Relaxed structures: InAs0.875Sb0.125/InP on InAs(001)

Each layer is strained to the substrate's lattice, and an alloy is one quasirandom cell.

A superlattice of the two layers (As21In48P24Sb3), relaxed in r2SCAN:
96
Lattice="8.6069 0 0 0 8.6069 0 0 0 35.5542" pbc="T T T"
In 0.085 4.306 0.717
In 4.217 4.305 0.713
In 0.008 8.604 0.804
In 4.297 8.602 0.798
As 2.154 4.309 2.33
Sb 6.452 4.311 2.333
As 2.156 8.601 2.335
As 6.452 8.602 2.328
In 2.163 2.149 3.851
In 6.441 2.064 3.935
In 2.153 6.457 3.872
In 6.453 6.546 3.957
As 0.019 2.137 5.387
As 4.282 2.137 5.437
As 0.02 6.469 5.438
As 4.283 6.47 5.445
In 0.013 0.026 6.94
In 0 4.277 6.919
In 4.289 0.002 6.98
In 4.304 4.301 6.958
As 2.133 0.024 8.473
As 6.473 0.022 8.472
As 2.134 4.28 8.471
As 6.474 4.28 8.471
In 2.069 6.466 9.941
In 2.148 2.139 10.03
In 6.459 2.152 10.047
In 6.545 6.454 9.961
As 0.013 2.135 11.57
As 4.29 2.124 11.57
As 0.017 6.478 11.568
Sb 4.295 6.47 11.578
In 0.004 0.007 13.143
In 0.081 4.305 13.058
In 4.306 0.086 13.237
In 4.207 4.202 13.154
As 2.129 0.02 14.719
As 6.482 0.026 14.725
As 2.118 4.285 14.725
Sb 6.475 4.289 14.726
In 2.15 6.461 16.234
In 2.123 2.147 16.275
In 6.454 6.55 16.324
In 6.482 2.068 16.369
As 4.279 2.134 17.808
As 0.022 6.475 17.806
As 4.279 6.476 17.801
As 0.025 2.132 17.863
In 4.277 0 19.349
In 0.001 4.319 19.329
In 4.302 4.306 19.309
In 0.025 8.591 19.371
P 2.156 4.309 20.745
P 6.45 4.309 20.738
P 6.449 8.602 20.746
P 2.157 8.602 20.796
In 2.153 2.164 22.176
In 6.453 2.153 22.158
In 2.156 6.443 22.187
In 6.45 6.454 22.168
P 4.307 2.155 23.583
P 8.602 2.155 23.579
P 4.308 6.452 23.594
P 8.602 6.452 23.584
In 4.304 0.003 24.998
In 8.606 0.001 24.993
In 4.306 4.301 25.003
In 8.604 4.302 24.998
P 2.15 0.001 26.411
P 6.456 0.001 26.411
P 2.15 4.302 26.411
P 6.456 4.302 26.411
In 2.151 2.152 27.828
In 6.457 2.154 27.823
In 2.152 6.454 27.826
In 6.455 6.452 27.821
P 4.307 2.156 29.237
P 8.604 2.156 29.24
P 4.307 6.451 29.237
P 8.603 6.45 29.237
In 4.316 0.001 30.641
In 8.594 8.605 30.642
In 4.305 4.303 30.66
In 8.605 4.304 30.661
P 2.152 0 32.024
P 6.455 0 32.075
P 2.152 4.303 32.074
P 6.455 4.303 32.084
In 2.151 2.127 33.457
In 6.456 2.15 33.498
In 2.155 6.481 33.455
In 6.454 6.457 33.498
P 0.02 2.131 34.898
P 4.284 2.129 34.894
P 0.02 6.477 34.892
P 4.284 6.476 34.892
